Relaxed structures: amorphous SiO2/HfO2 with an oxide layer of 75% U and 25% Sr

Each slab has the added oxide between SiO2 below and HfO2 above. Learned potentials melted, quenched and relaxed it. DFT then relaxed only its middle, for up to 12 steps.

A slab (Hf24O116Si24Sr2U6), relaxed in r2SCAN:
172
Lattice="10.5 0 0 0 10.5 0 0 0 30" pbc="T T F"
O 3.967 4.629 5.038
O 3.258 1.998 5.274
O 1.226 3.705 5.33
O 4.621 7.228 5.371
Si 2.859 3.557 5.633
O 6.643 5.344 5.701
Si 5.016 5.669 5.785
O 6.356 9.007 6.036
O 9.648 1.973 6.102
O 9.304 4.615 6.082
O 8.404 7.239 6.139
O 3.869 9.921 6.09
Si 10.417 3.417 6.312
Si 4.815 8.59 6.305
O 8.76 9.915 6.263
Si 3.644 0.997 6.52
Si 8.084 5.656 6.466
Si 7.81 8.662 6.668
Si 8.967 0.831 7.051
O 5.014 1.647 7.109
O 2.965 3.715 7.245
O 4.716 5.544 7.363
O 7.546 1.38 7.609
O 2.458 1.23 7.663
O 0.539 3.223 7.831
O 4.599 8.04 7.835
O 2.336 6.853 8.019
O 8.011 5.58 8.095
Si 2.073 2.758 8.197
O 9.85 0.458 8.345
Si 6.07 1.26 8.256
Si 3.93 6.607 8.261
O 7.625 8.585 8.301
O 5.637 10.237 8.624
O 10.43 6.488 8.819
O 0.984 8.976 8.91
Si 1.23 7.354 9.106
Si 9.042 5.834 9.413
Si 0.038 10.15 9.524
O 5.572 2.145 9.587
O 2.217 3.05 9.73
O 4.208 6.527 9.847
Si 8.024 8.532 9.858
Sr 4.12 9.401 10.039
O 8.25 6.98 10.223
O 9.352 9.38 10.302
O 0.962 0.661 10.409
O 9.525 4.704 10.526
O 1.813 7.051 10.588
O 6.853 9.128 10.798
Si 1.726 2.029 10.894
Si 4.863 1.924 11.044
Si 3.284 6.662 11.237
O 3.239 1.534 11.302
O 5.363 0.495 11.68
O 0.732 2.918 11.784
O 5.219 3.27 11.806
O 3.331 5.206 11.946
O 7.855 0.934 11.996
Si 10.021 4.048 11.981
Si 6.781 10.245 11.998
O 3.815 7.928 12.063
O 8.739 3.286 12.61
Si 4.653 4.531 12.656
O 5.784 5.647 12.77
O 8.314 6.857 12.824
O 0.099 5.069 13.1
Si 8.312 1.87 13.264
O 6.782 9.396 13.33
U 6.86 7.217 13.767
O 9.586 1.122 13.906
O 4.197 3.843 14.035
O 0.608 9.257 14.07
O 7.127 1.962 14.392
O 1.777 6.761 14.366
Sr 3.12 8.565 14.352
Si 0.868 5.496 14.488
O 5.347 7.488 14.93
O 1.795 4.252 15.041
O 8.702 8.034 15.187
U 9.872 9.963 15.213
Si 3.369 4.07 15.399
O 7.265 5.979 15.53
O 5.608 10.354 15.515
O 10.189 5.72 15.71
O 0.992 0.445 16.117
O 4.128 5.243 16.229
O 8.403 0.183 16.262
U 6.385 1.238 16.291
O 3.526 2.697 16.281
U 8.808 6.722 16.785
Hf 5.555 6.398 16.91
Hf 2.014 1.717 17.19
O 7.213 2.608 17.157
O 4.19 8.104 17.167
O 10.375 8.466 17.167
O 3.738 0.284 17.31
O 0.641 3.086 17.422
O 7.279 7.917 17.411
O 7.115 5.318 17.727
O 6.051 0.123 18.599
U 3.998 9.375 18.617
O 1.776 0.127 18.783
O 9.392 5.215 18.772
O 4.918 5.694 18.848
Hf 7.488 3.903 19.041
O 9.113 10.343 18.999
O 2.428 2.541 19.127
O 2.134 5.104 19.107
O 2.033 8.008 19.06
U 0.302 9.124 19.116
O 9.107 2.675 19.22
O 5.606 2.938 19.186
Hf 0.416 3.859 19.213
O 9.075 7.772 19.182
O 5.586 8.171 19.338
Hf 7.394 9.094 19.368
Hf 3.853 4.041 19.542
O 3.954 0.101 20.329
Hf 5.72 1.366 20.525
O 7.298 5.311 20.526
Hf 2.127 1.217 20.628
Hf 9.089 1.24 20.619
Hf 9.125 6.335 20.633
Hf 2.108 6.506 20.621
Hf 5.502 6.574 20.63
O 7.344 0.058 20.814
O 0.368 10.485 20.812
O 0.342 5.303 20.889
O 0.476 2.532 20.964
O 7.372 2.566 21.046
O 0.374 7.824 21.007
O 3.901 2.519 21.11
O 3.868 5.246 21.093
O 3.79 7.781 21.058
O 7.376 7.819 21.058
O 2.123 1.407 22.725
O 5.62 1.409 22.723
O 9.118 1.407 22.72
O 2.122 6.657 22.723
O 5.616 6.658 22.725
O 9.121 6.656 22.72
O 2.124 3.934 22.916
O 5.617 3.935 22.917
O 9.122 3.932 22.915
O 2.123 9.184 22.916
O 5.619 9.186 22.915
O 9.121 9.184 22.915
Hf 0.373 2.818 23.203
Hf 3.87 2.817 23.207
Hf 7.37 2.819 23.205
Hf 0.371 8.07 23.202
Hf 3.871 8.067 23.206
Hf 7.37 8.07 23.204
Hf 2.123 0.153 24.307
Hf 5.622 0.155 24.307
Hf 9.122 0.157 24.305
Hf 2.123 5.404 24.307
Hf 5.62 5.403 24.309
Hf 9.122 5.404 24.304
O 0.367 1.45 24.677
O 3.875 1.448 24.683
O 7.373 1.448 24.68
O 0.374 4.256 24.73
O 3.869 4.254 24.738
O 7.37 4.254 24.731
O 0.368 6.698 24.673
O 3.871 6.697 24.681
O 7.373 6.695 24.674
O 0.373 9.508 24.728
O 3.872 9.505 24.734
O 7.37 9.506 24.73

A slab (Hf24O116Si24Sr2U6), relaxed in r2SCAN:
172
Lattice="10.5 0 0 0 10.5 0 0 0 31" pbc="T T F"
O 2.502 4.258 5.414
O 5.231 5.897 5.636
O 10.445 3.09 5.832
Si 3.899 4.96 6.063
O 7.493 2.953 6.258
O 7.966 6.501 6.293
Si 1.437 3.488 6.427
O 4.702 3.563 6.391
Si 9.06 3.06 6.772
Si 6.396 6.218 6.78
O 0.376 6.528 6.805
O 3.147 6.063 7.036
O 2.119 2.193 7.091
Si 6.14 3.351 7.14
Si 9.309 6.097 7.175
O 9.16 4.525 7.417
O 5.918 7.503 7.636
O 6.425 4.864 7.717
Si 1.668 5.991 7.726
O 9.197 1.808 7.806
O 1.319 4.409 7.787
O 5.834 2.175 8.21
O 5.696 10.062 8.374
O 3.481 0.656 8.456
Si 2.323 1.757 8.643
O 9.209 6.753 8.624
Si 6.169 8.598 8.795
Si 5.029 0.92 8.874
O 7.749 8.847 8.986
O 0.892 1.212 9.165
O 1.892 6.64 9.206
Si 9.854 1.72 9.288
O 2.928 3.007 9.5
Si 8.837 7.89 9.665
O 9.919 3.204 9.869
O 5.512 8.168 10.231
O 9.085 0.743 10.343
O 9.995 8.814 10.29
O 4.983 1.436 10.431
O 0.143 5.553 10.767
Si 1.656 6.153 10.761
O 8.09 7.154 10.851
Si 9.812 4.22 11.082
U 3.958 3.207 11.2
O 2.765 5.044 11.221
O 8.219 4.52 11.256
Si 9.634 10.034 11.327
O 6.049 5.966 11.678
Si 5.505 7.528 11.725
Si 7.66 5.929 11.755
O 1.575 7.43 11.771
O 2.486 1.953 11.978
O 0.45 0.11 12.07
O 4.021 7.433 12.263
O 10.335 3.624 12.46
O 8.687 9.542 12.543
O 5.011 3.255 12.628
Si 2.643 7.975 12.874
O 6.355 8.25 12.922
O 2.736 9.59 13.031
O 8.31 6.346 13.188
U 1.691 0.839 13.519
Si 10.359 3.575 14.075
U 8.056 8.143 14.145
O 10.451 1.968 14.328
O 2.388 7.362 14.345
O 1.206 4.363 14.543
O 2.714 2.199 14.552
O 8.948 3.985 14.761
O 10.086 7.955 14.852
Sr 8.081 1.61 15.242
O 3.889 4.457 15.186
Si 2.537 3.688 15.316
O 7.883 9.622 15.293
O 1.176 10.417 15.341
O 7.341 6.604 15.626
U 1.063 7.129 15.995
O 3.579 0.199 16.183
O 5.581 8.691 16.246
Sr 4.784 6.253 16.347
Hf 8.36 5.086 16.424
O 10.198 5.66 16.443
Si 2.068 10.291 16.705
O 6.279 0.857 16.83
O 1.963 3.301 16.774
O 2.385 6.196 16.805
O 7.62 3.3 17.03
Si 4.687 0.741 17.209
O 1.889 8.769 17.153
O 8.789 8.317 17.619
U 6.669 9.059 17.731
O 4.341 2.22 17.786
O 1.767 0.723 18.016
O 5.368 4.742 18.341
O 6.14 7.358 18.279
Hf 6.224 2.96 18.389
O 4.78 10.14 18.414
O 8.438 5.733 18.471
Hf 2.4 2.951 18.631
Si 9.241 7.162 18.623
O 0.339 6.843 18.684
O 1.992 4.852 19.11
O 6.364 1.491 19.826
O 0.783 2.333 19.805
Si 0.973 5.802 19.834
O 6.672 9.262 20.001
O 3.821 3.504 20.088
O 3.257 1.224 20.168
O 6.998 3.877 20.179
O 8.867 7.512 20.169
O 0.009 9.58 20.153
U 1.525 0.194 20.267
Hf 5.06 5.095 20.339
O 3.235 9.294 20.344
O 10.282 4.833 20.461
Hf 5.066 10.45 20.49
O 3.835 6.508 20.709
Hf 8.326 5.431 20.798
O 6.522 6.364 21.014
O 1.293 6.863 21.07
O 8.842 1.676 21.476
Hf 7.046 2.413 21.678
Hf 10.468 2.937 21.655
Hf 7.082 8.139 21.726
Hf 3.429 2.618 21.848
Hf 3.15 7.935 21.76
Hf 10.183 8.114 21.796
O 1.503 1.34 21.989
O 5.15 1.318 22.022
O 5.132 8.982 22.121
O 1.752 3.888 22.241
O 5.084 4.011 22.196
O 8.578 4.013 22.235
O 1.499 9.153 22.249
O 8.73 6.717 22.339
O 8.633 9.344 22.256
O 3.38 2.82 23.88
O 6.882 2.822 23.879
O 10.383 2.82 23.88
O 3.382 8.07 23.883
O 6.885 8.072 23.882
O 10.384 8.07 23.882
O 3.386 0.096 24.076
O 6.887 0.097 24.073
O 10.387 0.096 24.076
O 3.387 5.347 24.076
O 6.888 5.349 24.074
O 10.389 5.347 24.077
Hf 1.637 4.232 24.366
Hf 5.137 4.233 24.364
Hf 8.637 4.234 24.364
Hf 1.636 9.482 24.368
Hf 5.136 9.484 24.365
Hf 8.636 9.483 24.366
Hf 3.387 1.569 25.464
Hf 6.888 1.57 25.462
Hf 10.387 1.569 25.464
Hf 3.389 6.817 25.466
Hf 6.889 6.818 25.465
Hf 10.389 6.819 25.466
O 1.633 2.862 25.839
O 5.134 2.863 25.835
O 8.634 2.863 25.835
O 1.634 8.112 25.841
O 5.135 8.113 25.838
O 8.637 8.113 25.839
O 1.638 0.421 25.89
O 5.139 0.422 25.889
O 8.637 0.421 25.89
O 1.64 5.67 25.891
O 5.14 5.672 25.89
O 8.638 5.672 25.89

A slab (Hf24O116Si24Sr2U6), relaxed in r2SCAN:
172
Lattice="10.5 0 0 0 10.5 0 0 0 30" pbc="T T F"
O 4.016 4.548 5.225
O 1.372 5.433 5.344
O 9.2 5.596 5.297
O 5.059 8.904 5.306
O 6.581 5.103 5.431
O 3.246 7.139 5.405
O 7.426 7.683 5.47
O 7.062 10.428 5.543
O 5.934 2.507 5.589
O 8.515 2.015 5.692
O 2.529 9.743 5.683
Si 2.9 5.617 5.812
O 0.161 3.307 5.865
Si 5.436 4.038 5.896
Si 7.759 6.128 5.879
O 0.315 0.647 5.995
Si 0.003 4.905 6.018
Si 3.629 8.592 5.976
Si 6.535 8.962 5.972
Si 7.073 1.446 6.123
Si 9.963 1.967 6.395
Si 1.467 10.311 6.768
O 2.956 5.472 7.438
O 5.168 4.098 7.512
O 7.894 6.068 7.49
O 0.84 8.974 7.487
O 10.377 5.223 7.617
O 3.792 8.636 7.612
O 6.391 8.9 7.611
O 7.075 1.338 7.741
O 2.117 0.875 7.842
O 9.82 1.981 8.015
O 5.305 6.587 7.971
Si 4.356 5.309 8.236
O 4.625 1.343 8.32
Si 5.158 8.145 8.354
Si 9.157 5.873 8.47
O 9.676 7.391 8.946
Si 0.005 8.811 8.93
Si 3.168 1.191 8.993
Si 6.112 1.563 9.005
O 9.599 10.171 9.225
Si 9.737 1.305 9.471
O 2.789 2.661 9.602
O 8.666 4.821 9.593
O 6.428 2.991 9.723
O 4.199 5.101 9.819
O 5.067 8.321 9.915
O 6.254 0.39 10.134
O 1.095 8.783 10.141
O 3.027 0.104 10.218
O 0.625 1.48 10.331
O 8.643 2.189 10.26
Si 7.814 3.682 10.44
Si 1.723 2.57 10.812
Si 2.093 9.585 11.119
O 6.647 4.83 11.22
Si 5.044 5.09 11.182
O 0.972 3.945 11.252
Si 4.68 8.12 11.457
Si 6.167 0.229 11.738
O 3.151 8.512 11.744
O 4.913 6.574 11.867
O 8.636 3.921 12.016
O 2.595 2.14 12.125
O 9.232 8.373 12.131
O 4.437 3.979 12.196
O 5.68 9.187 12.204
O 5.106 1.329 12.275
O 1.328 10.191 12.424
O 7.598 0.251 12.455
Si 4.07 2.481 12.711
U 10.378 3.954 13.027
O 10.466 1.904 13.079
U 8.256 8.974 13.489
Si 0.645 0.525 13.647
O 7.424 6.747 13.582
U 6.874 4.963 13.799
O 6.59 3.212 13.959
O 3.967 2.495 14.333
O 1.344 3.896 14.369
O 9.165 4.57 14.426
O 9.934 10.21 14.359
O 5.03 5.686 14.569
O 1.734 0.962 14.794
O 7.316 9.562 15.036
O 9.371 7.923 15.264
U 2.556 2.593 15.827
O 6.966 5.07 16.073
Hf 5.082 5.533 16.488
Sr 9.202 5.714 16.48
O 3.624 4.146 16.611
U 9.231 9.32 16.716
Sr 5.601 9.642 16.878
O 0.906 2.695 17.006
O 4.371 7.293 17.147
O 3.639 1.45 17.23
O 0.126 10.387 17.223
O 0.419 7.526 17.339
O 7.725 7.891 17.291
O 7.98 0.337 17.664
O 9.147 3.255 18.843
O 5.877 5.866 18.769
O 5.696 0.603 18.893
O 2.301 5.956 18.914
O 9.308 5.955 18.927
Hf 0.599 2.224 18.962
O 5.863 3.074 19.033
Hf 7.599 1.743 19.142
O 2.44 3.292 19.066
O 2.442 8.492 19.071
O 5.787 8.455 19.113
O 9.308 8.537 19.125
Hf 4.053 1.902 19.221
U 0.624 7.192 19.187
Hf 4.108 7.181 19.152
Hf 7.489 7.23 19.247
O 1.961 0.828 19.489
O 9.709 0.948 19.735
Hf 5.853 4.525 20.457
Hf 9.209 4.505 20.478
Hf 2.418 4.597 20.534
O 4.146 5.74 20.642
Hf 2.455 9.792 20.606
Hf 9.184 9.823 20.649
Hf 5.763 9.871 20.56
O 7.464 0.494 20.733
O 7.538 5.734 20.706
O 4.092 0.53 20.789
O 0.589 5.927 20.777
O 0.532 3.32 20.85
O 4.09 3.243 21
O 7.618 3.204 20.982
O 4.088 8.475 21.018
O 7.544 8.463 20.996
O 0.585 8.821 20.995
O 2.324 4.412 22.669
O 5.825 4.413 22.669
O 9.324 4.412 22.668
O 2.322 9.665 22.681
O 5.825 9.663 22.679
O 9.322 9.664 22.684
O 2.324 1.884 22.868
O 5.821 1.885 22.869
O 9.322 1.885 22.87
O 2.324 7.138 22.873
O 5.822 7.137 22.872
O 9.323 7.137 22.874
Hf 0.573 2.999 23.15
Hf 4.073 2.998 23.152
Hf 7.572 2.999 23.151
Hf 0.573 8.252 23.166
Hf 4.074 8.25 23.163
Hf 7.573 8.251 23.164
Hf 2.323 0.415 24.263
Hf 5.822 0.413 24.262
Hf 9.321 0.417 24.264
Hf 2.323 5.66 24.255
Hf 5.822 5.66 24.255
Hf 9.322 5.659 24.255
O 0.573 4.364 24.625
O 4.074 4.364 24.626
O 7.575 4.365 24.625
O 0.574 9.618 24.64
O 4.077 9.616 24.637
O 7.571 9.618 24.64
O 0.573 1.56 24.68
O 4.071 1.558 24.683
O 7.571 1.56 24.681
O 0.573 6.804 24.684
O 4.071 6.804 24.685
O 7.571 6.805 24.684

A slab (Hf24O116Si24Sr2U6), relaxed in r2SCAN:
172
Lattice="10.5 0 0 0 10.5 0 0 0 30" pbc="T T F"
O 6.726 3.791 5.046
O 4.233 2.712 5.115
O 1.91 1.123 5.505
O 9.252 4.657 5.542
Si 5.255 3.833 5.731
O 4.84 5.424 5.709
O 0.233 6.815 5.859
O 0.331 9.541 5.881
Si 3.357 1.663 6.032
Si 7.985 3.82 6.074
O 4.16 0.255 6.26
O 8.543 8.26 6.334
O 8.288 2.269 6.392
Si 10.364 5.351 6.497
Si 10.164 8.204 6.494
Si 1.011 0.326 6.606
O 1.026 4.237 6.64
O 6.202 9.382 6.733
O 4.175 7.852 6.865
Si 4.406 6.244 7.075
Si 4.647 9.438 7.113
O 10.489 1.35 7.312
O 2.946 2.609 7.313
O 5.408 3.419 7.327
Si 7.622 9.087 7.387
O 7.623 4.59 7.464
O 3.037 5.492 7.466
Si 8.918 1.454 7.63
Si 2.288 4.052 7.641
O 8.337 10.475 7.724
O 1.908 10.267 7.831
O 9.9 5.67 8.029
O 10.433 8.205 8.108
Si 6.268 4.406 8.317
O 5.475 5.844 8.284
O 4.267 9.809 8.654
O 7.386 8.302 8.772
O 8.599 2.178 9.028
Si 10.288 6.881 9.035
O 2.057 3.99 9.231
Si 2.783 10.053 9.261
O 6.707 3.863 9.77
O 1.101 6.443 9.765
O 9.193 7.2 10.169
O 2.572 8.714 10.207
O 2.75 0.843 10.301
Si 7.992 2.962 10.281
Si 1.958 5.195 10.286
Si 7.809 8.035 10.287
O 3.26 6.065 10.673
O 9.225 3.84 10.857
O 7.914 9.499 10.949
O 6.74 7.047 11.015
Si 2.962 7.563 11.309
O 7.389 2.096 11.502
O 1.24 4.494 11.53
Si 3.281 1.222 11.822
O 4.651 2.117 11.837
Si 10.209 4.375 11.998
O 5.307 5.049 12.113
O 4.405 7.706 12.111
Si 5.682 6.655 12.181
O 9.693 5.871 12.409
O 1.796 7.465 12.442
O 3.443 10.211 12.491
O 9.58 0.614 12.68
U 7.897 0.055 12.791
O 2.36 2.047 12.93
U 6.033 3.295 13.005
O 8.573 8.302 13.089
O 6.207 9.906 13.171
O 10.308 3.556 13.386
O 7.497 4.467 13.439
O 6.405 6.881 13.61
U 8.513 6.591 13.904
Si 1.54 7.176 14.043
O 7.058 1.971 14.081
O 1.467 5.543 14.328
U 4.061 9.599 14.32
O 4.523 1.217 14.446
O 0.103 7.77 14.566
Si 0.35 4.406 14.697
O 2.807 7.853 14.793
O 4.893 4.081 14.866
O 2.36 0.138 14.988
U 2.81 2.197 14.984
O 8.517 10.171 15.181
O 9.501 5.068 15.316
O 0.954 3.243 15.638
O 8.143 7.412 15.742
O 4.83 9.364 15.968
Sr 8.459 2.61 16.129
Si 5.322 4.913 16.21
U 9.607 9.142 16.287
O 5.487 6.551 16.36
O 6.92 4.576 16.635
O 3.223 2.028 16.713
O 9.734 0.542 17.297
O 0.295 8.1 17.28
O 4.288 4.54 17.4
Hf 7.267 6.493 17.397
Sr 4.142 8.077 18.049
O 8.354 8.382 17.973
O 8.607 5.857 18.845
O 3.01 10.067 18.912
O 8.664 2.725 18.952
O 5.968 6.105 19.015
O 5.932 2.466 19.128
O 5.764 9.701 19.121
O 0.668 2.697 19.159
O 0.614 6.005 19.2
Hf 9.957 1.011 19.262
O 3.448 2.515 19.285
Hf 4.702 4.125 19.287
Hf 9.916 7.711 19.3
O 0.23 9.582 19.397
Hf 4.481 0.787 19.577
Hf 9.866 4.31 19.585
O 2.948 7.775 20.244
O 8.31 0.618 20.38
O 3.148 4.63 20.48
Hf 7.28 2.511 20.594
O 8.338 7.857 20.564
Hf 1.944 9.6 20.572
Hf 2.017 2.586 20.695
Hf 7.138 6.106 20.691
Hf 1.925 6.186 20.749
Hf 6.975 9.46 20.655
O 8.405 4.33 20.942
O 3.155 0.771 21.111
O 0.633 0.955 21.059
O 5.885 4.311 21.052
O 5.886 0.827 21.174
O 0.644 4.287 21.187
O 0.532 7.775 21.154
O 5.916 7.759 21.214
O 1.775 2.576 22.798
O 7.025 2.579 22.798
O 1.772 6.066 22.8
O 7.024 6.069 22.8
O 1.771 9.567 22.796
O 7.021 9.572 22.794
O 4.497 2.569 22.998
O 9.746 2.57 22.992
O 4.495 6.067 22.999
O 9.745 6.069 22.996
O 4.492 9.565 22.992
O 9.744 9.57 22.986
Hf 0.358 0.82 23.278
Hf 5.606 0.817 23.28
Hf 0.361 4.32 23.282
Hf 5.612 4.319 23.286
Hf 0.358 7.819 23.279
Hf 5.607 7.817 23.282
Hf 3.023 2.566 24.385
Hf 8.273 2.568 24.382
Hf 3.021 6.064 24.387
Hf 8.273 6.069 24.385
Hf 3.02 9.563 24.383
Hf 8.272 9.569 24.378
O 1.724 0.82 24.752
O 4.165 0.811 24.805
O 6.976 0.822 24.751
O 9.417 0.817 24.803
O 1.728 4.319 24.76
O 4.171 4.315 24.812
O 6.979 4.322 24.761
O 9.42 4.317 24.805
O 1.724 7.816 24.755
O 4.166 7.816 24.81
O 6.976 7.823 24.753
O 9.417 7.822 24.804

A slab (Hf24O116Si24Sr2U6), relaxed in r2SCAN:
172
Lattice="10.5 0 0 0 10.5 0 0 0 31" pbc="T T F"
O 2.177 1.953 5.372
O 4.917 3.121 5.633
O 10.025 1.533 5.79
O 7.594 2.522 5.886
O 1.139 9.95 5.891
O 7.888 10.375 6.019
Si 1.027 1.058 6.15
Si 3.613 2.255 6.144
O 4.228 0.771 6.318
Si 8.544 1.323 6.434
O 7.317 7.693 6.416
Si 6.32 3.353 6.47
O 6.665 4.953 6.478
O 0.892 7.412 6.63
O 9.104 5.886 6.751
O 3.289 8.769 6.769
Si 1.653 8.799 6.939
O 0.946 4.78 6.972
Si 7.343 9.203 7.019
Si 7.544 6.204 7.058
Si 0.102 6.146 7.28
Si 4.272 9.977 7.288
O 3.107 3.1 7.444
O 5.803 9.532 7.41
O 1.308 1.248 7.755
O 6.145 2.661 7.949
Si 2.081 4.221 7.98
O 8.712 1.345 8.079
O 3.034 5.487 8.335
O 8.376 9.32 8.299
O 1.35 9.315 8.48
O 7.179 6.339 8.637
O 3.615 0.023 8.673
Si 2.012 0.276 8.867
O 10.498 6.438 8.86
Si 8.544 0.18 9.203
O 1.156 3.736 9.254
Si 6.202 1.932 9.466
O 6.951 0.466 9.588
Si 3.383 6.069 9.846
O 4.773 6.96 9.755
Si 6.316 6.529 9.953
O 4.712 1.932 10.151
O 9.043 4.346 10.228
O 9.694 0.318 10.325
O 2.158 0.952 10.297
O 2.143 7.075 10.294
Si 0.545 6.711 10.376
O 7.202 2.677 10.492
Si 0.128 3.968 10.489
O 6.29 4.982 10.457
O 3.637 4.816 10.852
Si 3.695 0.921 10.994
Si 7.634 4.128 11.005
O 7.211 7.384 10.999
O 9.946 7.702 11.097
O 0.586 5.326 11.252
O 0.156 2.63 11.385
O 4.404 10.094 11.43
Si 10.274 1.093 11.665
Si 8.496 7.832 11.88
O 8.135 9.362 12.33
O 0.947 0.212 12.371
O 3.179 1.559 12.495
U 5.007 4.427 12.534
O 7.376 4.497 12.536
O 5.523 2.699 12.669
O 9.16 1.118 12.839
O 4.43 6.211 12.826
O 8.632 7.084 13.309
Sr 5.561 0.187 13.423
Si 2.149 0.632 13.364
Si 8.733 10.236 13.604
O 1.616 7.42 13.683
O 3.017 9.854 13.977
O 5.311 8.187 14.247
O 3.827 3.771 14.29
U 3.442 7.706 14.319
O 9.965 9.423 14.317
O 7.669 0.129 14.716
Hf 10.296 7.472 14.671
O 1.633 1.224 14.796
O 5.942 5.339 14.822
O 9.464 5.524 15.073
U 7.09 6.748 15.223
O 3.019 6.106 15.583
O 4.345 1.178 15.71
O 8.367 7.943 15.812
U 4.42 3.481 16.14
O 3.532 8.755 16.318
U 2.79 0.36 16.449
O 0.797 7.449 16.354
Sr 9.409 0.692 16.546
O 6.328 3.257 16.468
Si 9.322 4.798 16.488
O 2.696 2.987 16.632
O 5.832 7.383 16.683
O 9.227 3.228 16.916
O 1.249 10.068 16.927
O 7.929 5.509 17.06
Hf 1.957 6.175 17.312
O 0.178 5.114 17.371
O 3.99 5.169 17.706
Hf 4.671 8.359 18.041
O 4.795 10.298 18.032
O 0.734 1.812 18.307
O 7.872 1.345 18.377
O 4.804 2.659 18.404
Hf 7.059 3.128 18.435
O 2.848 7.469 18.653
Hf 0.05 3.541 18.784
O 9.419 7.313 19.038
O 1.906 4.657 19.078
Hf 7.818 6.193 19.078
O 8.616 4.272 19.248
O 6.338 7.667 19.164
O 2.723 0.322 19.298
O 6.024 4.843 19.349
U 3.996 4.388 19.573
O 9.773 10.133 19.596
Hf 4.555 0.903 19.828
Hf 0.934 0.682 20.061
O 6.276 10.354 20.245
Hf 8.117 0.651 20.264
O 6.427 2.37 20.325
O 9.881 2.252 20.425
O 3.082 2.653 20.352
O 4.34 8.861 20.555
Hf 2.621 7.806 20.714
Hf 9.873 8.172 20.738
O 4.006 6.121 20.911
O 1.186 9.201 20.864
O 0.929 6.601 21.041
Hf 6.356 8.455 20.988
O 7.886 6.593 21.061
O 8.189 9.245 21.279
O 4.547 3.913 21.919
O 1.018 3.9 21.95
O 8.028 3.928 21.997
O 1.14 1.32 22.09
O 4.491 1.287 22.067
O 8.046 1.417 22.184
Hf 6.316 2.921 22.337
Hf 2.743 2.918 22.409
Hf 9.754 2.964 22.401
O 6.236 7.353 22.748
O 9.749 7.349 22.753
O 2.735 7.354 22.754
Hf 1.006 5.816 22.952
Hf 4.506 5.819 22.951
Hf 8.011 5.817 22.951
O 2.755 4.83 23.449
O 6.256 4.833 23.448
O 2.739 9.924 23.43
O 6.245 9.925 23.419
O 9.739 9.92 23.433
O 9.755 4.826 23.458
Hf 0.985 0.522 23.978
Hf 4.487 0.525 23.968
Hf 7.988 0.524 23.979
O 2.745 1.86 24.133
O 6.244 1.86 24.135
O 9.746 1.856 24.151
Hf 2.742 8.256 24.559
Hf 6.243 8.261 24.554
Hf 9.745 8.252 24.561
O 0.996 7.002 24.698
O 4.496 7.005 24.691
O 7.996 7.008 24.689
O 0.991 9.442 25.279
O 4.498 9.447 25.271
O 7.985 9.445 25.279
